Relaxed crystal structures

Cu2Fe3S10 (P1), relaxed in r2SCAN:
{"group": "P1", "cell": {"a": 5.549, "b": 5.561, "c": 27.815, "alpha": 89.76, "beta": 89.82, "gamma": 89.93}, "sites": [["Cu", "1a", 0, 0, 0], ["Cu", "1a", 0.002, 0.0072, 0.602], ["Cu", "1a", 0.002, 0.0091, 0.2026], ["Cu", "1a", 0.0039, 0.0073, 0.4017], ["Cu", "1a", 0.5011, 0.0125, 0.7019], ["Cu", "1a", 0.5002, 0.0052, 0.1013], ["Cu", "1a", 0.5037, 0.5073, 0.4018], ["Cu", "1a", 0.5043, 0.5117, 0.8036], ["Fe", "1a", 0.0007, 0.5056, 0.1014], ["Fe", "1a", 0.0048, 0.5067, 0.5029], ["Fe", "1a", 0.0023, 0.5077, 0.3008], ["Fe", "1a", 0.0079, 0.0023, 0.8033], ["Fe", "1a", 0.0112, 0.509, 0.7028], ["Fe", "1a", 0.5005, 0.0132, 0.3012], ["Fe", "1a", 0.4995, 0.515, 0.2017], ["Fe", "1a", 0.5019, 0.4951, 0.001], ["Fe", "1a", 0.5054, -0.0002, 0.902], ["Fe", "1a", 0.5077, 0.5016, 0.6014], ["Fe", "1a", 0.5073, 1.0016, 0.5026], ["Fe", "1a", 0.999, 0.4985, 0.9018], ["S", "1a", 0.0977, 0.3854, 0.8262], ["S", "1a", 0.1002, 0.8862, 0.0814], ["S", "1a", 0.1039, 0.4074, 0.426], ["S", "1a", 0.1049, 0.8848, 0.6821], ["S", "1a", 0.1143, 0.4161, 0.2247], ["S", "1a", 0.1158, 0.8879, 0.88], ["S", "1a", 0.1167, 0.892, 0.2826], ["S", "1a", 0.1216, 0.4077, 0.0252], ["S", "1a", 0.1251, 0.4114, 0.6258], ["S", "1a", 0.1266, 0.8873, 0.4838], ["S", "1a", 0.3806, 0.3892, 0.3203], ["S", "1a", 0.383, 0.4129, 0.1255], ["S", "1a", 0.3844, 0.9087, 0.7822], ["S", "1a", 0.3866, 0.41, 0.723], ["S", "1a", 0.3877, 0.3879, 0.9241], ["S", "1a", 0.3941, 0.3928, 0.5248], ["S", "1a", 0.3984, 0.8881, 0.1814], ["S", "1a", 0.4053, 0.9073, 0.3776], ["S", "1a", 0.4083, 0.8855, 0.9782], ["S", "1a", 0.4145, 0.8907, 0.5792], ["S", "1a", 0.5927, 0.1242, 0.2244], ["S", "1a", 0.6022, 0.1072, 0.426], ["S", "1a", 0.6023, 0.122, 0.0214], ["S", "1a", 0.6078, 0.1266, 0.6224], ["S", "1a", 0.6135, 0.6217, 0.2788], ["S", "1a", 0.618, 0.0977, 0.826], ["S", "1a", 0.6186, 0.5977, 0.0772], ["S", "1a", 0.6233, 0.6001, 0.6784], ["S", "1a", 0.6212, 0.62, 0.8829], ["S", "1a", 0.6268, 0.6254, 0.4832], ["S", "1a", 0.8809, 0.1273, 0.32], ["S", "1a", 0.8798, 0.6027, 0.1776], ["S", "1a", 0.884, 0.119, 0.9212], ["S", "1a", 0.8879, 0.5946, 0.9781], ["S", "1a", 0.8905, 0.1223, 0.5211], ["S", "1a", 0.8921, 0.5989, 0.5789], ["S", "1a", 0.901, 0.1245, 0.1213], ["S", "1a", 0.9036, 0.6069, 0.3776], ["S", "1a", 0.9098, 0.6208, 0.779], ["S", "1a", 0.9125, 0.1208, 0.7265]]}

CuZn3S4 (I-42m), relaxed in r2SCAN:
{"group": "I-42m", "cell": {"a": 5.318, "c": 10.738}, "sites": [["Cu", "2a", 0, 0, 0], ["Zn", "2b", 0, 0, 0.5], ["Zn", "4d", 0, 0.5, 0.25], ["S", "8i", 0.2458, 0.2458, 0.1233]]}

Cu2Cd5InS8 (P-42m), relaxed in r2SCAN:
{"group": "P-42m", "cell": {"a": 5.678, "c": 11.51}, "sites": [["Cu", "1a", 0, 0, 0], ["Cu", "1b", 0.5, 0.5, 0.5], ["In", "1c", 0, 0, 0.5], ["Cd", "1d", 0.5, 0.5, 0], ["Cd", "4m", 0, 0.5, 0.2479], ["S", "4n", 0.2318, 0.2318, 0.1172], ["S", "4n", 0.7362, 0.7362, 0.6147]]}

Cu2Cd5GaS8 (P-42m), relaxed in r2SCAN:
{"group": "P-42m", "cell": {"a": 5.613, "c": 11.445}, "sites": [["Cu", "1a", 0, 0, 0], ["Cu", "1b", 0.5, 0.5, 0.5], ["Ga", "1c", 0, 0, 0.5], ["Cd", "1d", 0.5, 0.5, 0], ["Cd", "4m", 0, 0.5, 0.2544], ["S", "4n", 0.2325, 0.2325, 0.1208], ["S", "4n", 0.7516, 0.7516, 0.6051]]}

Ag2CuGaS4 (I-42m), relaxed in r2SCAN:
{"group": "I-42m", "cell": {"a": 5.31, "c": 11.665}, "sites": [["Ga", "2a", 0, 0, 0], ["Cu", "2b", 0, 0, 0.5], ["Ag", "4d", 0, 0.5, 0.25], ["S", "8i", 0.252, 0.252, 0.11]]}

AgCuCdGaS4 (I-4), relaxed in r2SCAN:
{"group": "I-4", "cell": {"a": 5.463, "c": 11.425}, "sites": [["Ga", "2a", 0, 0, 0], ["Cu", "2b", 0, 0, 0.5], ["Ag", "2c", 0, 0.5, 0.25], ["Cd", "2d", 0, 0.5, 0.75], ["S", "8g", 0.2472, 0.2517, 0.1087]]}

AgCuCdInS4 (I-4), relaxed in r2SCAN:
{"group": "I-4", "cell": {"a": 5.576, "c": 11.651}, "sites": [["In", "2a", 0, 0, 0], ["Cu", "2b", 0, 0, 0.5], ["Ag", "2c", 0, 0.5, 0.25], ["Cd", "2d", 0, 0.5, 0.75], ["S", "8g", 0.2636, 0.2674, 0.1155]]}

Cu2Cd4ZnInS8 (P-42m), relaxed in r2SCAN:
{"group": "P-42m", "cell": {"a": 5.662, "c": 11.238}, "sites": [["Cu", "1a", 0, 0, 0], ["Cu", "1b", 0.5, 0.5, 0.5], ["In", "1c", 0, 0, 0.5], ["Zn", "1d", 0.5, 0.5, 0], ["Cd", "4m", 0, 0.5, 0.2407], ["S", "4n", 0.2479, 0.2479, 0.1059], ["S", "4n", 0.7368, 0.7368, 0.6183]]}

Cu2Cd5InS8 (P2), relaxed in r2SCAN:
{"group": "P2", "cell": {"a": 5.713, "b": 11.401, "c": 5.707, "beta": 90.03}, "sites": [["In", "1a", 0, 0, 0], ["Cu", "1d", 0.5, 0.0002, 0.5], ["Cu", "1b", 0, 0.2273, 0.5], ["Cd", "1c", 0.5, 0.2339, 0], ["Cd", "1a", 0, 0.4787, 0], ["Cd", "1d", 0.5, 0.4773, 0.5], ["Cd", "1b", 0, 0.7473, 0.5], ["Cd", "1c", 0.5, 0.7463, 0], ["S", "2e", 0.2472, 0.1121, 0.279], ["S", "2e", 0.2303, 0.3459, 0.7324], ["S", "2e", 0.2507, 0.6146, 0.2499], ["S", "2e", 0.2642, 0.8833, 0.739]]}

Cu2Cd5InS8 (Pm), relaxed in r2SCAN:
{"group": "Pm", "cell": {"a": 6.997, "b": 8.022, "c": 6.622, "beta": 90.04}, "sites": [["Cu", "1a", 0.1667, 0, 0], ["Cu", "1b", 0.8335, 0.5, 0.4943], ["In", "1b", 0.1637, 0.5, -0.0031], ["Cd", "1a", 0.8416, 0, 0.4982], ["Cd", "2c", 0.6739, 0.248, 0.0044], ["Cd", "2c", 0.335, 0.249, 0.4959], ["S", "1a", 0.1724, 0, 0.3444], ["S", "1b", 0.1424, 0.5, 0.3727], ["S", "2c", 0.6784, 0.2676, 0.3847], ["S", "1b", 0.8397, 0.5, 0.8443], ["S", "1a", 0.8604, 0, 0.8805], ["S", "2c", 0.3244, 0.238, 0.8835]]}
